Relaxed structures: P63/mmc Co(0001) on I4/mcm TiSb2(101)

11 cells of Co(0001) on 2 of TiSb2(101), with [5-4-10] along [010]; the film is strained by +4.0% and −2.1% in the plane and −1.0% along its normal. The learned potential PET-MAD placed the film on the substrate, for up to three pairs of terminations. DFT then relaxed up to 6 Å on each side of the interface, with the rest of the substrate held and the rest of the film rigid, and the same atoms of each slab alone.

The interface (Co66Sb24Ti12), relaxed in r2SCAN+rVV10:
102
Lattice="-4.0263 5.327 0 -7.0479 -5.327 0 0 0 38.4" pbc="T T F"
Sb -6.986 0.305 7.517
Sb -1.449 0.305 7.517
Ti -9.832 0.821 8.012
Ti -4.295 0.821 8.012
Sb -4.438 -1.955 8.164
Sb -2.927 3.372 8.164
Sb -7.329 -2.545 9.468
Sb -5.818 2.782 9.468
Ti -5.767 -0.152 10.125
Ti -0.23 -0.152 10.125
Sb -8.538 0.601 10.522
Sb -3.001 0.601 10.522
Sb -4.521 -2.153 11.821
Sb -3.01 3.174 11.821
Ti -7.294 -1.342 12.238
Ti -5.784 3.985 12.238
Sb -7.263 -4.218 12.683
Sb -5.752 1.109 12.683
Sb -8.843 0.415 14.011
Sb -3.306 0.415 14.011
Ti -8.79 -2.478 14.433
Ti -7.28 2.846 14.43
Sb -6.018 -1.665 14.843
Sb -4.514 3.639 14.854
Sb -7.498 -4.461 16.137
Sb -5.99 0.875 16.173
Ti -8.788 1.686 16.546
Ti -3.236 1.678 16.57
Sb -8.732 -1.242 17.082
Sb -3.163 -1.244 17.072
Sb -6.259 -1.918 18.441
Sb -4.67 3.423 18.58
Ti -10.229 0.502 18.831
Ti -4.79 0.526 18.872
Sb -1.938 1.25 18.982
Sb -7.527 1.496 19.011
Co -7.279 -3.73 20.957
Co -5.689 -1.841 20.975
Co -8.135 -1.361 21.016
Co -1.764 -0.438 20.982
Co -5.024 2.446 20.993
Co -3.443 4.396 20.971
Co -3.36 -2.322 21.08
Co -4.08 0.068 21.095
Co -6.506 0.506 21.072
Co -8.94 1.016 21.064
Co -2.674 2.087 21.158
Co -7.091 -2.398 22.944
Co -10.324 0.503 22.929
Co -4.804 3.871 22.947
Co -4.733 -2.887 22.985
Co -9.458 -1.873 23.006
Co -3.139 -0.969 23.037
Co -5.519 -0.481 22.973
Co -7.913 0.007 22.983
Co -1.61 0.965 22.956
Co -4.009 1.49 23.031
Co -6.362 1.931 22.978
Co -7.209 -3.782 24.991
Co -3.281 -2.343 25.014
Co -5.66 -1.846 25.017
Co -8.034 -1.372 25.021
Co -1.715 -0.394 25.013
Co -4.098 0.084 25.02
Co -6.477 0.57 25.016
Co -8.863 1.048 24.997
Co -2.542 2.022 25.004
Co -4.927 2.517 25.026
Co -3.374 4.449 25.006
Co -4.665 -2.863 26.967
Co -7.044 -2.379 26.967
Co -9.424 -1.895 26.967
Co -3.108 -0.926 26.967
Co -5.488 -0.442 26.967
Co -7.868 0.042 26.967
Co -10.247 0.527 26.967
Co -1.552 1.011 26.967
Co -3.932 1.495 26.967
Co -6.311 1.98 26.967
Co -4.755 3.917 26.967
Co -7.288 -3.832 28.947
Co -3.353 -2.379 28.947
Co -5.732 -1.895 28.947
Co -8.112 -1.41 28.947
Co -1.796 -0.442 28.947
Co -4.176 0.042 28.947
Co -6.556 0.527 28.947
Co -8.935 1.011 28.947
Co -2.62 1.98 28.947
Co -5 2.464 28.947
Co -3.443 4.401 28.947
Co -4.665 -2.863 30.928
Co -7.044 -2.379 30.928
Co -9.424 -1.895 30.928
Co -3.108 -0.926 30.928
Co -5.488 -0.442 30.928
Co -7.868 0.042 30.928
Co -10.247 0.527 30.928
Co -1.552 1.011 30.928
Co -3.932 1.495 30.928
Co -6.311 1.98 30.928
Co -4.755 3.917 30.928

The strained slab of P63/mmc Co(0001) alone (Co66), relaxed in r2SCAN+rVV10:
66
Lattice="-4.0263 5.327 0 -7.0479 -5.327 0 0 0 23.04" pbc="T T F"
Co -7.242 -3.833 6.606
Co -3.306 -2.38 6.606
Co -5.686 -1.896 6.606
Co -8.065 -1.412 6.606
Co -1.75 -0.443 6.606
Co -4.13 0.041 6.606
Co -6.509 0.525 6.606
Co -8.889 1.01 6.606
Co -2.573 1.978 6.606
Co -4.953 2.462 6.606
Co -3.397 4.4 6.606
Co -4.674 -2.905 8.517
Co -7.054 -2.421 8.517
Co -9.434 -1.937 8.517
Co -3.118 -0.968 8.517
Co -5.498 -0.484 8.517
Co -7.877 0.001 8.517
Co -10.257 0.485 8.517
Co -1.562 0.969 8.517
Co -3.942 1.453 8.517
Co -6.321 1.938 8.517
Co -4.765 3.875 8.517
Co -7.189 -3.801 10.558
Co -3.253 -2.348 10.558
Co -5.633 -1.864 10.558
Co -8.012 -1.38 10.558
Co -10.392 -0.895 10.558
Co -1.697 -0.411 10.558
Co -4.076 0.073 10.558
Co -6.456 0.557 10.558
Co -8.835 1.042 10.558
Co -2.52 2.01 10.558
Co -4.9 2.495 10.558
Co -4.634 -2.874 12.51
Co -7.013 -2.39 12.51
Co -9.393 -1.906 12.51
Co -3.078 -0.937 12.51
Co -5.457 -0.453 12.51
Co -7.837 0.031 12.51
Co -10.216 0.516 12.51
Co -1.522 1 12.51
Co -3.901 1.484 12.51
Co -6.281 1.968 12.51
Co -4.725 3.905 12.51
Co -7.258 -3.843 14.491
Co -3.322 -2.39 14.491
Co -5.702 -1.906 14.491
Co -8.081 -1.422 14.491
Co -1.766 -0.453 14.491
Co -4.145 0.031 14.491
Co -6.525 0.515 14.491
Co -8.904 1 14.491
Co -2.589 1.968 14.491
Co -4.969 2.453 14.491
Co -3.413 4.39 14.491
Co -4.634 -2.874 16.471
Co -7.013 -2.39 16.471
Co -9.393 -1.906 16.471
Co -3.078 -0.937 16.471
Co -5.457 -0.453 16.471
Co -7.837 0.031 16.471
Co -10.216 0.516 16.471
Co -1.522 1 16.471
Co -3.901 1.484 16.471
Co -6.281 1.968 16.471
Co -4.725 3.905 16.471
